Relaxed surfaces of Nb2MnFe3 (P63/mmc)

Miller indices refer to the conventional cell with roughly a = 4.8 Å, c = 7.8 Å. A slab's termination, or an adsorbate's site, needn't be the most stable one. Unless it was free, the lattice is the bulk crystal's, which may come from another functional.

A (0001) slab (12 Fe, 4 Mn and 8 Nb atoms, net moment 9.1 μB), relaxed in r2SCAN with the first 8 atoms held:
24
Lattice="4.8619 0 0 -2.4309 4.2105 0 0 0 29.3642" pbc="T T F"
Nb 0 2.807 12.942
Mn 0 0 13.486
Nb 2.431 1.404 13.912
Fe 0 1.444 15.452
Fe -1.18 3.488 15.452
Fe 1.18 3.488 15.452
Nb 2.431 1.404 16.993
Mn 0 0 17.418
Fe 0 1.441 7.42
Fe -1.183 3.49 7.42
Fe 1.183 3.49 7.42
Nb 2.431 1.404 8.895
Mn 0 0 9.375
Nb 0 2.807 9.935
Fe 1.228 0.709 11.42
Fe 3.634 0.709 11.42
Fe 2.431 2.792 11.42
Nb 0 2.807 17.949
Fe 1.214 0.701 19.504
Fe 3.648 0.701 19.504
Fe 2.431 2.809 19.504
Nb 0 2.807 20.92
Mn 0 0 21.811
Nb 2.431 1.404 21.757

A (0001) slab (12 Fe, 4 Mn and 8 Nb atoms, net moment 10.5 μB), relaxed in r2SCAN with the first 8 atoms held:
24
Lattice="4.8619 0 0 -2.4309 4.2105 0 0 0 29.3841" pbc="T T F"
Nb 2.431 1.404 12.962
Mn 0 0 13.387
Nb 0 2.807 13.932
Fe 1.226 0.708 15.452
Fe 3.636 0.708 15.452
Fe 2.431 2.795 15.452
Nb 0 2.807 16.973
Mn 0 0 17.517
Fe 1.228 0.709 7.456
Fe 3.634 0.709 7.456
Fe 2.431 2.793 7.456
Nb 0 2.807 8.836
Mn 0 0 9.456
Nb 2.431 1.404 9.93
Fe 0 1.445 11.414
Fe -1.179 3.488 11.414
Fe 1.179 3.488 11.414
Nb 2.431 1.404 17.96
Fe 0 1.433 19.489
Fe -1.19 3.494 19.489
Fe 1.19 3.494 19.489
Nb 2.431 1.404 20.924
Mn 0 0 21.662
Nb 0 2.807 21.806

A (10-10) slab (18 Fe, 6 Mn and 12 Nb atoms, net moment 15.6 μB), relaxed in r2SCAN with the first 12 atoms held:
36
Lattice="4.8619 0 0 0 8.0624 0 0 0 26.0609" pbc="T T F"
Nb 2.431 4.506 11.641
Fe 0 6.047 11.601
Nb 2.431 7.587 11.641
Fe 1.226 2.016 12.337
Fe 3.636 2.016 12.337
Mn 0 4.081 13.045
Mn 0 8.013 13.045
Fe 1.251 6.047 13.767
Fe 3.611 6.047 13.767
Nb 2.431 0.495 14.448
Nb 2.431 3.536 14.448
Fe 0 2.016 14.46
Fe 2.431 6.047 7.323
Nb 0 4.608 7.602
Nb 0 7.486 7.602
Fe 1.179 2.016 8.093
Fe 3.682 2.016 8.093
Mn 2.431 4.057 8.811
Mn 2.431 8.036 8.811
Fe 1.191 6.047 9.573
Fe 3.671 6.047 9.573
Nb 0 0.499 10.249
Fe 2.431 2.016 10.244
Nb 0 3.533 10.249
Nb 0 4.506 15.839
Fe 2.431 6.047 15.817
Nb 0 7.588 15.839
Fe 1.218 2.016 16.517
Fe 3.644 2.016 16.517
Mn 2.431 4.07 17.339
Mn 2.431 8.024 17.339
Fe 1.12 6.047 17.954
Fe 3.742 6.047 17.954
Nb 0 0.535 18.459
Nb 0 3.496 18.459
Fe 2.431 2.016 18.69

A (10-11) slab (18 Fe, 6 Mn and 12 Nb atoms, net moment 16.5 μB), relaxed in r2SCAN with the first 12 atoms held:
36
Lattice="4.8619 0 0 2.4309 9.0956 0 0 0 25.3638" pbc="T T F"
Nb 4.862 0.536 11.122
Fe 1.18 3.077 11.68
Fe 3.682 3.077 11.68
Mn 2.431 5.154 11.95
Fe 3.657 7.312 12.279
Fe 6.067 7.312 12.279
Nb 2.431 0.746 12.815
Nb 4.862 4.986 13.446
Fe 4.862 2.13 13.492
Mn 2.431 8.815 13.862
Nb 2.431 3.477 14.242
Fe 2.431 6.329 14.161
Nb 2.431 2.442 7.702
Fe 3.64 4.906 8.027
Fe 6.084 4.906 8.027
Mn 4.862 7.14 7.97
Fe 1.201 0.231 8.583
Fe 3.661 0.231 8.583
Nb 4.862 2.706 9.15
Nb 2.431 6.95 9.595
Fe 2.431 4.069 9.809
Mn 2.431 1.631 10.194
Fe 4.862 8.228 10.38
Nb 4.862 5.467 10.484
Nb 4.862 7.688 14.876
Fe 1.249 1.138 15.376
Fe 3.613 1.138 15.376
Mn 4.862 3.255 15.621
Fe 3.639 5.412 16.1
Fe 6.084 5.412 16.1
Nb 2.431 7.893 16.518
Nb 2.431 3.078 17.031
Fe 2.431 0.242 17.258
Nb 4.862 1.414 17.701
Mn 4.862 6.931 17.8
Fe 4.862 4.192 17.867

A (11-20) slab (30 Fe, 10 Mn and 20 Nb atoms, net moment 29.5 μB), relaxed in r2SCAN with the first 24 atoms held:
60
Lattice="8.0624 0 0 0 8.421 0 0 0 25.7544" pbc="T T F"
Mn 4.081 0 11.072
Mn 8.013 0 11.072
Fe 2.016 1.416 11.072
Nb 4.506 2.807 11.072
Nb 7.587 2.807 11.072
Nb 0.495 5.614 11.072
Nb 3.536 5.614 11.072
Fe 6.047 6.977 11.072
Fe 6.047 0.722 12.322
Fe 2.016 3.503 12.276
Fe 6.047 4.933 12.252
Fe 2.016 7.713 12.298
Nb 0.495 1.404 13.502
Nb 3.536 1.404 13.502
Fe 6.047 2.766 13.502
Mn 4.081 4.211 13.502
Mn 8.013 4.211 13.502
Fe 2.016 5.626 13.502
Nb 4.506 7.018 13.502
Nb 7.587 7.018 13.502
Fe 6.047 0.722 14.683
Fe 2.016 3.503 14.729
Fe 2.016 7.713 14.707
Fe 6.047 4.933 14.753
Fe 6.047 0.404 7.497
Fe 2.016 3.253 7.476
Fe 6.047 5.399 7.457
Fe 2.016 7.937 7.503
Mn 4.076 4.188 8.54
Mn 8.018 4.188 8.54
Fe 6.047 2.692 8.633
Fe 2.016 5.64 8.575
Nb 0.472 1.416 8.739
Nb 3.559 1.416 8.739
Nb 4.459 7.027 8.693
Nb 7.635 7.027 8.693
Fe 6.047 0.686 9.803
Fe 2.016 3.527 9.85
Fe 6.047 4.933 9.834
Fe 2.016 7.712 9.836
Fe 2.016 1.416 15.901
Nb 4.508 2.807 15.941
Nb 7.586 2.807 15.941
Fe 6.047 6.98 15.902
Mn 4.082 8.407 15.885
Mn 8.011 8.407 15.885
Nb 0.501 5.622 15.955
Nb 3.53 5.622 15.955
Fe 2.016 3.485 17.183
Fe 6.047 4.983 17.188
Fe 2.016 7.764 17.208
Fe 6.047 0.655 17.279
Nb 0.43 1.34 18.114
Nb 3.601 1.34 18.114
Fe 6.047 2.728 18.165
Nb 4.539 6.967 18.213
Nb 7.554 6.967 18.213
Fe 2.016 5.729 18.299
Mn 4.056 4.195 18.566
Mn 8.038 4.195 18.566

A (10-12) slab (24 Fe, 8 Mn and 16 Nb atoms, net moment 20.3 μB), relaxed in r2SCAN with the first 18 atoms held:
48
Lattice="4.8619 0 0 0 11.6583 0 0 0 26.1572" pbc="T T F"
Nb 0 6.664 10.988
Fe 2.431 2.906 11.139
Mn 0 11.117 11.58
Mn 2.431 5.356 11.651
Fe 2.431 7.759 12.073
Nb 0 3.966 12.229
Fe 1.226 1.398 12.582
Fe 3.636 1.398 12.582
Nb 2.431 10.48 12.944
Nb 0 8.795 13.214
Fe 1.18 6.194 13.571
Fe 3.682 6.194 13.571
Nb 2.431 3.623 13.9
Fe 0 11.522 14.051
Mn 2.431 8.076 14.492
Mn 0 2.315 14.563
Fe 0 4.718 14.985
Nb 2.431 0.925 15.141
Nb 0 3.178 7.707
Fe 1.191 0.56 7.762
Fe 3.671 0.56 7.762
Fe 0 5.883 8.247
Nb 2.431 9.818 8.294
Mn 2.431 2.492 8.586
Mn 0 8.34 8.578
Fe 0 10.754 9.162
Nb 2.431 6.947 9.322
Fe 1.214 4.438 9.665
Fe 3.648 4.438 9.665
Nb 0 1.843 10.063
Nb 2.431 0.176 10.337
Fe 1.239 9.204 10.654
Fe 3.623 9.204 10.654
Fe 1.218 10.038 15.517
Fe 3.644 10.038 15.517
Nb 0 7.397 15.829
Nb 2.431 5.728 16.083
Fe 1.24 3.144 16.489
Fe 3.622 3.144 16.489
Nb 0 0.613 16.739
Fe 2.431 8.468 16.946
Mn 0 5.011 17.477
Mn 2.431 10.905 17.703
Fe 2.431 1.686 17.827
Nb 0 9.438 17.836
Fe 1.22 6.965 18.388
Fe 3.642 6.965 18.388
Nb 2.431 4.508 18.472

A (20-21) slab (36 Fe, 12 Mn and 24 Nb atoms, net moment 32.8 μB), relaxed in r2SCAN with the first 26 atoms held:
72
Lattice="4.8619 0 0 2.4309 16.6654 0 0 0 26.5497" pbc="T T F"
Mn 2.431 2.885 11.012
Nb 2.431 15.726 11.464
Fe 3.657 8.866 11.842
Fe 6.067 8.866 11.842
Nb 4.862 11.452 11.798
Fe 2.431 0.529 11.86
Mn 2.431 6.689 12.005
Fe 2.431 12.952 12.148
Nb 4.862 2.003 12.232
Fe 1.18 4.604 12.207
Fe 3.682 4.604 12.207
Nb 4.862 14.433 12.577
Mn 2.431 10.685 13.049
Nb 4.862 6.861 13.501
Nb 2.431 2.587 13.835
Fe 1.226 0.001 13.879
Fe 3.636 0.001 13.879
Fe 2.431 8.33 13.897
Mn 2.431 14.49 14.042
Fe 4.862 4.088 14.185
Fe 3.682 12.405 14.244
Fe 6.042 12.405 14.244
Nb 4.862 9.804 14.269
Nb 2.431 5.568 14.614
Mn 4.862 1.821 15.086
Nb 4.862 14.662 15.538
Nb 2.431 0.087 7.615
Fe 4.862 1.592 7.744
Mn 4.862 7.727 7.746
Fe 3.629 9.999 7.784
Fe 6.095 9.999 7.784
Nb 2.431 12.553 7.917
Fe 4.862 14.221 7.948
Fe 1.219 5.533 8.218
Fe 3.643 5.533 8.218
Nb 2.431 2.977 8.303
Nb 2.431 15.517 8.557
Mn 4.862 11.804 8.909
Nb 2.431 7.9 9.356
Fe 1.199 1.06 9.822
Fe 3.663 1.06 9.822
Nb 4.862 3.621 9.758
Fe 4.862 9.385 9.781
Mn 4.862 15.554 10.042
Fe 2.431 5.143 10.143
Nb 2.431 10.856 10.208
Fe 3.613 13.484 10.153
Fe 6.111 13.484 10.153
Nb 4.862 6.654 10.504
Fe 1.219 7.788 15.905
Fe 3.642 7.788 15.905
Nb 2.431 10.411 15.866
Fe 2.431 16.143 15.925
Mn 4.862 5.629 16.062
Fe 1.249 3.535 16.248
Fe 3.612 3.535 16.248
Fe 4.862 11.915 16.241
Nb 2.431 0.976 16.29
Nb 2.431 13.432 16.742
Mn 4.862 9.543 17.193
Nb 2.431 5.749 17.474
Nb 4.862 1.535 17.875
Fe 3.68 15.708 17.904
Fe 6.044 15.708 17.904
Fe 4.862 7.131 18.035
Nb 2.431 8.669 18.149
Fe 3.555 11.331 18.199
Fe 6.169 11.331 18.199
Fe 2.431 3.049 18.258
Mn 4.862 13.503 18.342
Nb 4.862 4.376 18.484
Mn 2.431 0.825 19.361

A (10-13) slab (30 Fe, 10 Mn and 20 Nb atoms, net moment 26.4 μB), relaxed in r2SCAN with the first 21 atoms held:
60
Lattice="4.8619 0 0 2.4309 14.9853 0 0 0 25.9379" pbc="T T F"
Mn 4.862 2.195 10.871
Nb 2.431 10.519 10.869
Fe 3.636 13.117 11.015
Fe 6.088 13.117 11.015
Nb 2.431 0.72 11.168
Fe 4.862 4.471 11.752
Mn 2.431 7.86 11.921
Fe 4.862 11.327 12.158
Nb 4.862 0.058 12.74
Fe 1.251 2.645 12.917
Fe 3.611 2.645 12.917
Nb 2.431 5.265 13.072
Nb 4.862 6.97 13.135
Mn 4.862 13.632 13.137
Fe 3.657 9.568 13.281
Fe 6.067 9.568 13.281
Nb 2.431 12.156 13.433
Fe 2.431 0.921 14.017
Mn 4.862 4.311 14.186
Fe 2.431 7.778 14.423
Nb 4.862 11.494 15.006
Mn 2.431 14.758 7.299
Fe 2.431 3.37 7.753
Mn 2.431 5.737 8.417
Fe 3.613 9.704 8.405
Fe 6.11 9.704 8.405
Nb 4.862 7.233 8.476
Fe 1.218 1.614 8.748
Fe 3.644 1.614 8.748
Nb 2.431 12.299 8.658
Nb 4.862 14.104 8.736
Nb 4.862 4.197 8.906
Fe 2.431 7.983 9.476
Mn 4.862 11.451 9.532
Fe 2.431 14.857 9.877
Nb 2.431 3.643 10.462
Fe 1.193 6.173 10.64
Fe 3.669 6.173 10.64
Nb 4.862 8.833 10.848
Fe 3.612 14.072 15.17
Fe 6.112 14.072 15.17
Nb 4.862 1.695 15.294
Nb 2.431 3.382 15.364
Mn 2.431 10.115 15.386
Fe 1.214 6.029 15.569
Fe 3.648 6.029 15.569
Nb 4.862 8.574 15.71
Fe 2.431 12.376 16.412
Mn 2.431 0.695 16.565
Fe 4.862 4.223 16.675
Nb 2.431 7.992 17.204
Fe 3.668 10.542 17.448
Fe 6.056 10.542 17.448
Nb 4.862 13.006 17.416
Nb 2.431 14.931 17.478
Nb 2.431 5.002 17.732
Fe 1.217 2.474 17.785
Fe 3.645 2.474 17.785
Mn 4.862 6.452 17.869
Fe 4.862 8.805 18.462

A (11-22) slab (30 Fe, 10 Mn and 20 Nb atoms, net moment 28.4 μB), relaxed in r2SCAN with the first 22 atoms held:
60
Lattice="8.421 0 0 0 9.4149 0 0 0 24.4033" pbc="T T F"
Fe 5.655 3.923 10.768
Fe 7.005 8.63 10.768
Nb 2.807 0.518 11.553
Nb 1.404 5.242 11.564
Mn 0 0.984 11.835
Fe 3.488 3.277 11.839
Fe 7.699 3.313 11.779
Mn 4.211 5.606 11.783
Fe 0.708 7.997 11.818
Fe 4.918 8.008 11.8
Nb 5.614 1.348 12.054
Nb 7.018 6.073 12.065
Fe 1.444 2.667 12.85
Fe 2.795 7.375 12.85
Nb 5.614 3.987 13.645
Nb 7.018 8.677 13.635
Fe 7.699 2.022 13.921
Fe 3.488 2.058 13.861
Mn 0 4.351 13.865
Fe 4.918 6.742 13.9
Fe 0.708 6.753 13.882
Mn 4.211 9.143 13.916
Mn 8.323 3.417 7.447
Mn 4.358 8.065 7.389
Nb 2.765 2.938 7.622
Fe 7.536 5.922 7.618
Nb 1.411 7.659 7.596
Fe 0.7 1.013 7.68
Fe 5.109 1.203 7.667
Fe 3.534 5.721 7.706
Nb 5.523 3.938 8.058
Nb 7.119 8.562 8.082
Fe 2.844 0.411 8.603
Fe 1.401 5.132 8.59
Nb 6.998 1.797 9.479
Nb 5.612 6.511 9.499
Fe 7.695 4.531 9.694
Fe 3.454 4.567 9.724
Fe 4.933 9.219 9.661
Fe 0.75 9.281 9.733
Mn 4.196 2.194 9.767
Mn 0.027 6.836 9.752
Nb 1.383 2.619 9.975
Nb 2.803 7.323 9.961
Nb 1.405 0.066 14.146
Nb 2.797 4.798 14.128
Fe 5.661 1.426 14.964
Fe 7.003 6.132 14.971
Nb 1.449 2.719 15.704
Nb 2.811 7.424 15.663
Fe 0.724 5.423 15.933
Fe 3.503 0.743 15.977
Fe 7.725 0.864 15.954
Nb 7.045 3.605 16.035
Fe 4.893 5.561 15.978
Nb 5.581 8.256 16.039
Mn 4.241 3.148 16.066
Mn 0 7.885 16.162
Fe 1.457 0.412 16.931
Fe 2.749 4.971 16.955

A (21-30) slab (42 Fe, 14 Mn and 28 Nb atoms, net moment 40.4 μB), relaxed in r2SCAN with the first 30 atoms held:
84
Lattice="8.0624 0 0 0 12.8634 0 0 0 25.3895" pbc="T T F"
Fe 2.016 0.455 10.85
Fe 2.016 6.903 10.836
Mn 4.081 5.513 11.103
Mn 8.013 5.513 11.103
Fe 6.047 10.58 11.33
Fe 6.047 4.095 11.376
Nb 0.495 2.756 11.634
Nb 3.536 2.756 11.634
Fe 2.016 9.18 11.625
Nb 4.506 0 12.164
Nb 7.587 0 12.164
Fe 6.047 6.458 12.195
Fe 2.016 5.049 12.441
Fe 2.016 11.497 12.427
Mn 4.081 10.107 12.695
Mn 8.013 10.107 12.695
Fe 6.047 2.31 12.922
Fe 6.047 8.689 12.968
Fe 2.016 0.911 13.216
Nb 0.495 7.35 13.225
Nb 3.536 7.35 13.225
Nb 4.506 4.594 13.756
Nb 7.587 4.594 13.756
Fe 6.047 11.052 13.786
Fe 2.016 3.228 14.019
Fe 2.016 9.643 14.033
Mn 4.081 1.838 14.286
Mn 8.013 1.838 14.286
Fe 6.047 6.904 14.513
Fe 6.047 0.42 14.559
Fe 6.047 5.212 7.536
Fe 2.016 4.394 7.705
Mn 4.078 9.207 7.738
Mn 8.016 9.207 7.738
Nb 4.518 12.083 7.669
Nb 7.576 12.083 7.669
Fe 2.016 10.743 7.75
Fe 6.047 1.582 8.108
Fe 2.016 0.076 8.422
Fe 6.047 7.757 8.372
Nb 0.461 6.4 8.591
Nb 3.57 6.4 8.591
Nb 4.475 3.639 9
Nb 7.619 3.639 9
Fe 6.047 10.174 8.959
Fe 2.016 2.365 9.222
Fe 2.016 8.706 9.203
Mn 4.07 0.925 9.532
Mn 8.024 0.925 9.532
Fe 6.047 5.912 9.726
Fe 6.047 12.392 9.84
Nb 0.502 11.008 10.045
Nb 3.53 11.008 10.045
Fe 2.016 4.591 10.053
Fe 6.047 1.879 10.586
Nb 4.507 8.271 10.553
Nb 7.586 8.271 10.553
Fe 2.016 5.503 14.801
Nb 0.495 11.969 14.832
Nb 3.536 11.969 14.832
Nb 4.497 9.194 15.341
Nb 7.597 9.194 15.341
Fe 6.047 2.752 15.365
Fe 2.016 7.809 15.541
Fe 2.016 1.41 15.623
Mn 4.068 6.378 15.916
Mn 8.025 6.378 15.916
Fe 6.047 4.939 16.149
Fe 6.047 11.568 16.173
Nb 0.473 3.663 16.324
Nb 3.558 3.663 16.324
Fe 2.016 10.114 16.48
Nb 4.491 0.916 16.853
Nb 7.603 0.916 16.853
Fe 6.047 7.317 16.969
Fe 2.016 12.471 17.111
Fe 2.016 5.901 17.234
Fe 6.047 9.501 17.512
Fe 6.047 2.934 17.678
Nb 0.516 8.215 17.704
Nb 3.516 8.215 17.704
Mn 4.066 11.041 17.69
Mn 8.027 11.041 17.69
Fe 2.016 1.971 17.908

A (20-23) slab (42 Fe, 14 Mn and 28 Nb atoms, net moment 35.2 μB), relaxed in r2SCAN with the first 36 atoms held:
84
Lattice="4.8619 0 0 2.4309 20.4833 0 0 0 26.8073" pbc="T T F"
Fe 2.431 4.464 11.145
Fe 3.636 14.717 11.131
Fe 6.088 14.717 11.131
Mn 2.431 6.963 11.304
Fe 2.431 9.401 11.38
Fe 3.682 19.605 11.428
Fe 6.042 19.605 11.428
Nb 2.431 12.218 11.855
Mn 4.862 1.115 12.072
Nb 4.862 5.669 12.073
Nb 2.431 17.107 12.119
Nb 4.862 10.589 12.362
Fe 1.226 3.177 12.788
Fe 3.636 3.177 12.788
Fe 4.862 13.407 12.803
Mn 4.862 15.906 12.962
Fe 4.862 18.344 13.037
Fe 1.18 8.065 13.085
Fe 3.682 8.065 13.085
Nb 2.431 0.678 13.512
Mn 2.431 10.058 13.729
Nb 2.431 14.612 13.731
Nb 2.431 5.567 13.776
Nb 2.431 19.532 14.019
Fe 3.657 12.12 14.445
Fe 6.067 12.12 14.445
Fe 4.862 1.867 14.46
Mn 4.862 4.366 14.619
Fe 4.862 6.804 14.695
Fe 3.611 17.009 14.742
Fe 6.112 17.009 14.742
Nb 4.862 9.621 15.17
Nb 2.431 3.072 15.388
Nb 4.862 14.51 15.434
Mn 4.862 19.002 15.386
Nb 2.431 7.992 15.676
Nb 4.862 4.261 7.7
Mn 4.862 9.523 7.79
Fe 4.862 7.046 7.899
Fe 1.19 1.692 8.12
Fe 3.672 1.692 8.12
Fe 4.862 12.135 8.111
Mn 2.431 3.716 8.676
Nb 2.431 8.161 8.83
Nb 4.862 14.698 8.798
Nb 4.862 19.894 8.992
Nb 2.431 13.093 9.145
Fe 2.431 15.909 9.4
Fe 1.21 5.782 9.477
Fe 3.652 5.782 9.477
Mn 2.431 18.447 9.494
Fe 4.862 0.441 9.724
Fe 3.61 10.624 9.695
Fe 6.113 10.624 9.695
Nb 4.862 3.27 10.228
Nb 4.862 17.22 10.415
Nb 4.862 8.201 10.472
Mn 4.862 12.587 10.495
Nb 2.431 1.662 10.733
Fe 1.216 0.613 16.114
Fe 3.646 0.613 16.114
Fe 2.431 10.785 16.077
Mn 2.431 13.298 16.237
Fe 1.237 5.501 16.421
Fe 3.624 5.501 16.421
Fe 2.431 15.741 16.387
Nb 2.431 18.518 16.766
Nb 4.862 3.013 17.017
Nb 4.862 12.015 17.007
Mn 4.862 7.524 17.143
Nb 4.862 16.891 17.414
Fe 4.862 19.76 17.744
Fe 1.212 9.614 17.777
Fe 3.651 9.614 17.777
Fe 2.431 4.211 17.911
Fe 3.704 14.328 18.045
Fe 6.02 14.328 18.045
Mn 2.431 1.793 18.163
Nb 2.431 7.255 18.221
Nb 4.862 0.391 18.481
Nb 2.431 11.877 18.482
Mn 2.431 16.363 18.862
Fe 3.62 18.545 19.327
Fe 6.104 18.545 19.327

A (11-21) slab (30 Fe, 10 Mn and 20 Nb atoms, net moment 27.4 μB), relaxed in r2SCAN with the first 24 atoms held:
60
Lattice="8.421 0 0 4.2105 8.4209 0 0 0 25.9827" pbc="T T F"
Nb 7.018 1.28 10.875
Mn 4.211 1.802 11.033
Nb 1.404 2.209 11.155
Fe 5.655 3.684 11.6
Fe 4.918 7.898 11.59
Fe 9.129 7.891 11.61
Nb 9.825 5.159 12.045
Mn 4.211 5.566 12.168
Nb 7.018 6.088 12.325
Fe 7.699 3.343 12.73
Fe 3.488 3.323 12.798
Fe 11.216 7.544 12.764
Nb 2.807 0.579 13.203
Mn 8.421 1.1 13.36
Nb 5.614 1.507 13.483
Fe 9.865 2.982 13.928
Fe 4.918 7.19 13.938
Fe 9.129 7.196 13.917
Nb 5.614 4.457 14.372
Mn 8.421 4.865 14.495
Nb 2.807 5.386 14.652
Fe 3.488 2.642 15.058
Fe 7.699 2.621 15.125
Fe 7.005 6.842 15.091
Mn 4.373 6.884 7.35
Nb 9.881 6.456 7.657
Nb 7.168 7.642 7.962
Fe 6.967 0.371 8.119
Fe 7.506 4.893 8.061
Fe 3.592 4.675 8.182
Mn 8.389 2.454 8.534
Nb 2.787 2.073 8.703
Nb 5.59 2.848 8.91
Fe 0.733 0.128 9.221
Fe 4.922 0.216 9.204
Fe 9.848 4.361 9.207
Nb 5.616 5.833 9.726
Mn 8.455 6.264 9.916
Nb 11.244 6.78 10.007
Fe 7.693 4.008 10.402
Fe 3.478 4.051 10.414
Fe 7.009 8.249 10.472
Nb 11.223 8.301 15.54
Mn 4.217 0.399 15.621
Nb 1.393 0.815 15.807
Fe 5.669 2.276 16.28
Fe 4.893 6.536 16.281
Fe 9.144 6.479 16.268
Nb 9.859 3.76 16.75
Mn 4.234 4.175 16.899
Nb 7 4.691 16.871
Fe 3.512 1.882 17.431
Fe 7.736 2.029 17.399
Fe 11.213 6.143 17.486
Nb 7.026 7.662 17.695
Nb 5.584 0.05 17.937
Mn 4.211 8.174 18.172
Fe 1.467 1.804 18.46
Fe 8.922 5.746 18.475
Fe 5.158 5.838 18.532
